Relaxed structures: Pnnm CaBr2(010) on Pnma YScO3(100)

3 cells of CaBr2(010) on 2 of YScO3(100), with [101] along [010]; the film is strained by +3.4% and −3.6% in the plane and +0.5% along its normal. The learned potential PET-MAD placed the film on the substrate, for up to three pairs of terminations. DFT then relaxed up to 6 Å on each side of the interface, with the rest of the substrate held and the rest of the film rigid, and the same atoms of each slab alone.

The interface (36 Br, 18 Ca, 84 O, 28 Sc and 28 Y atoms), relaxed in r2SCAN+rVV10:
194
Lattice="0 7.8883 0 -10.8338 0 0 0 0 53.76" pbc="T T F"
O -7.402 0.138 6.926
O -1.985 0.138 6.926
O -7.402 3.809 6.925
O -1.985 3.809 6.925
O -10.26 1.974 7.373
O -4.843 1.974 7.373
Y -8.038 5.918 7.599
Y -2.621 5.918 7.599
Sc -5.586 0.116 7.782
Sc -0.169 0.116 7.782
Sc -5.587 3.831 7.781
Sc -0.17 3.831 7.781
Y -8.18 1.975 7.936
Y -2.763 1.975 7.936
O -5.923 5.918 7.936
O -0.506 5.918 7.936
O -9.261 4.487 8.881
O -3.844 4.487 8.881
O -9.26 7.346 8.881
O -3.843 7.346 8.881
O -6.433 0.506 9.53
O -1.016 0.506 9.53
O -6.435 3.435 9.528
O -1.018 3.435 9.528
O -8.845 1.973 10.203
O -3.428 1.973 10.203
Y -10.686 5.917 10.197
Y -5.269 5.917 10.197
Sc -8.161 0.02 10.566
Sc -2.744 0.02 10.566
Sc -8.161 3.925 10.566
Sc -2.744 3.925 10.566
O -7.448 5.917 10.813
O -2.031 5.917 10.813
Y -5.531 1.973 10.957
Y -0.114 1.973 10.957
O -9.79 4.484 11.711
O -4.373 4.484 11.711
O -9.788 7.349 11.712
O -4.371 7.349 11.712
O -7.1 0.532 12.323
O -1.683 0.532 12.323
O -7.1 3.413 12.323
O -1.683 3.413 12.323
O -10.132 1.972 13.098
O -4.715 1.972 13.098
Y -8.228 5.916 13.06
Y -2.811 5.916 13.06
Sc -5.417 0 13.424
Sc 0 0 13.424
Sc -5.417 3.944 13.424
Sc 0 3.944 13.424
Y -8.023 1.972 13.788
Y -2.606 1.972 13.788
O -6.119 5.916 13.75
O -0.702 5.916 13.75
O -9.151 4.476 14.526
O -3.734 4.476 14.526
O -9.151 7.357 14.526
O -3.734 7.357 14.526
O -6.442 0.532 15.18
O -1.025 0.532 15.18
O -6.442 3.413 15.18
O -1.025 3.413 15.18
Y -10.731 5.916 15.918
Y -5.314 5.916 15.918
O -8.827 1.972 15.956
O -3.41 1.972 15.956
Sc -8.125 0 16.282
Sc -2.708 0 16.282
Sc -8.125 3.944 16.282
Sc -2.708 3.944 16.282
Y -5.519 1.972 16.645
Y -0.103 1.972 16.645
O -7.423 5.916 16.608
O -2.006 5.916 16.608
O -9.809 4.476 17.383
O -4.392 4.476 17.383
O -9.809 7.357 17.383
O -4.392 7.357 17.383
O -7.1 0.532 18.037
O -1.683 0.532 18.037
O -7.1 3.413 18.037
O -1.683 3.413 18.037
O -10.132 1.972 18.813
O -4.715 1.972 18.813
Y -8.228 5.916 18.775
Y -2.811 5.916 18.775
Sc -5.417 0 19.139
Sc 0 0 19.139
Sc -5.417 3.944 19.139
Sc 0 3.944 19.139
Y -8.023 1.972 19.503
Y -2.606 1.972 19.503
O -6.119 5.916 19.465
O -0.702 5.916 19.465
O -9.151 4.476 20.241
O -3.734 4.476 20.241
O -9.151 7.357 20.241
O -3.734 7.357 20.241
O -6.443 0.531 20.895
O -1.032 0.535 20.88
O -6.449 3.406 20.892
O -1.028 3.402 20.876
Y -10.703 5.907 21.612
Y -5.326 5.941 21.628
O -8.818 1.977 21.667
O -3.401 1.972 21.708
Sc -8.115 0.018 22.017
Sc -2.697 0.003 21.962
Sc -8.121 3.938 21.969
Sc -2.686 3.941 21.982
O -7.455 5.924 22.253
O -1.992 5.91 22.264
Y -5.536 1.98 22.395
Y -0.108 1.952 22.375
O -4.412 7.458 23.049
O -9.836 4.421 23.086
O -4.367 4.491 23.056
O -9.796 7.315 23.108
O -7.09 0.627 23.748
O -1.637 3.306 23.728
O -1.657 0.439 23.779
O -7.08 3.528 23.783
O -10.079 1.896 24.448
Y -8.181 5.812 24.437
Y -2.694 6.008 24.42
O -4.857 2.044 24.608
Sc -10.818 3.959 24.836
Sc -5.253 4.122 24.844
Sc -5.386 7.825 24.826
Sc -10.693 7.762 24.892
O -6.073 5.973 24.966
Y -2.766 1.869 25.078
Y -8.106 2.149 25.146
O -0.676 5.846 25.183
O -9.058 4.2 25.82
O -3.507 4.459 25.783
O -3.594 7.54 25.804
O -9.123 7.159 25.909
Br -0.84 1.907 27.058
Br -6.693 0.675 27.16
Br -6.265 4.287 27.51
Ca -3.759 5.951 27.501
Ca -9.347 5.644 27.569
Br -1.198 5.52 28.962
Ca -6.263 2.139 29.545
Br -4.273 0.112 29.628
Br -8.834 3.253 29.571
Br -8.127 7.245 30.224
Br -4.636 4.234 30.633
Br -1.278 1.608 30.739
Ca -1.916 4.189 31.617
Ca -9.536 1.498 31.678
Ca -5.629 6.746 31.772
Br -6.614 1.395 32.911
Br -10.225 4.024 32.911
Br -3.003 6.654 32.911
Br -10.226 0.078 33.989
Br -3.004 2.708 33.989
Br -6.615 5.337 33.989
Ca -2.028 0.229 35.185
Ca -5.639 2.858 35.185
Ca -9.251 5.488 35.185
Br -4.664 0.38 36.378
Br -8.275 3.009 36.378
Br -1.052 5.639 36.378
Br -1.054 1.694 37.459
Br -4.665 4.323 37.459
Br -8.277 6.953 37.459
Ca -9.251 1.544 38.651
Ca -2.029 4.174 38.651
Ca -5.64 6.803 38.651
Br -6.614 1.395 39.845
Br -10.225 4.024 39.845
Br -3.003 6.654 39.845
Br -10.226 0.078 40.923
Br -3.004 2.708 40.923
Br -6.615 5.337 40.923
Ca -2.031 0.233 42.107
Ca -5.643 2.862 42.107
Ca -9.254 5.492 42.107
Br -4.75 0.28 43.141
Br -8.361 2.91 43.141
Br -1.138 5.539 43.141
Br -1.169 1.539 44.504
Br -4.78 4.168 44.504
Br -8.392 6.798 44.504
Ca -9.208 1.594 45.501
Ca -1.986 4.224 45.501
Ca -5.597 6.853 45.501
Br -6.741 1.186 46.831
Br -10.353 3.815 46.831
Br -3.13 6.445 46.831

The strained slab of Pnnm CaBr2(010) alone (36 Br and 18 Ca atoms), relaxed in r2SCAN+rVV10:
54
Lattice="0 7.8883 0 -10.8338 0 0 0 0 33.6" pbc="T T F"
Br -3.125 2.513 6.893
Br -6.744 5.136 6.882
Br -10.354 7.769 6.887
Ca -1.989 0.286 8.217
Ca -5.597 2.913 8.217
Ca -9.21 5.544 8.219
Br -4.78 0.233 9.219
Br -8.389 2.862 9.218
Br -1.168 5.492 9.216
Br -1.136 1.603 10.574
Br -4.745 4.234 10.573
Br -8.357 6.862 10.574
Ca -9.258 1.549 11.615
Ca -2.035 4.178 11.614
Ca -5.647 6.807 11.615
Br -6.617 1.396 12.797
Br -10.228 4.026 12.797
Br -3.006 6.655 12.797
Br -10.229 0.08 13.876
Br -3.007 2.709 13.876
Br -6.618 5.339 13.876
Ca -2.031 0.23 15.072
Ca -5.642 2.86 15.072
Ca -9.253 5.489 15.072
Br -4.666 0.381 16.265
Br -8.278 3.011 16.265
Br -1.055 5.64 16.265
Br -1.057 1.695 17.346
Br -4.668 4.325 17.346
Br -8.28 6.954 17.346
Ca -9.254 1.546 18.537
Ca -2.031 4.175 18.537
Ca -5.643 6.805 18.537
Br -6.617 1.396 19.732
Br -10.228 4.026 19.732
Br -3.006 6.655 19.732
Br -10.229 0.08 20.81
Br -3.007 2.709 20.81
Br -6.618 5.339 20.81
Ca -2.034 0.234 21.994
Ca -5.646 2.864 21.994
Ca -9.257 5.493 21.994
Br -4.752 0.282 23.028
Br -8.364 2.911 23.028
Br -1.141 5.541 23.028
Br -1.172 1.54 24.391
Br -4.783 4.169 24.391
Br -8.395 6.799 24.391
Ca -9.211 1.596 25.388
Ca -1.988 4.225 25.388
Ca -5.6 6.855 25.388
Br -6.744 1.187 26.718
Br -10.355 3.817 26.718
Br -3.133 6.446 26.718
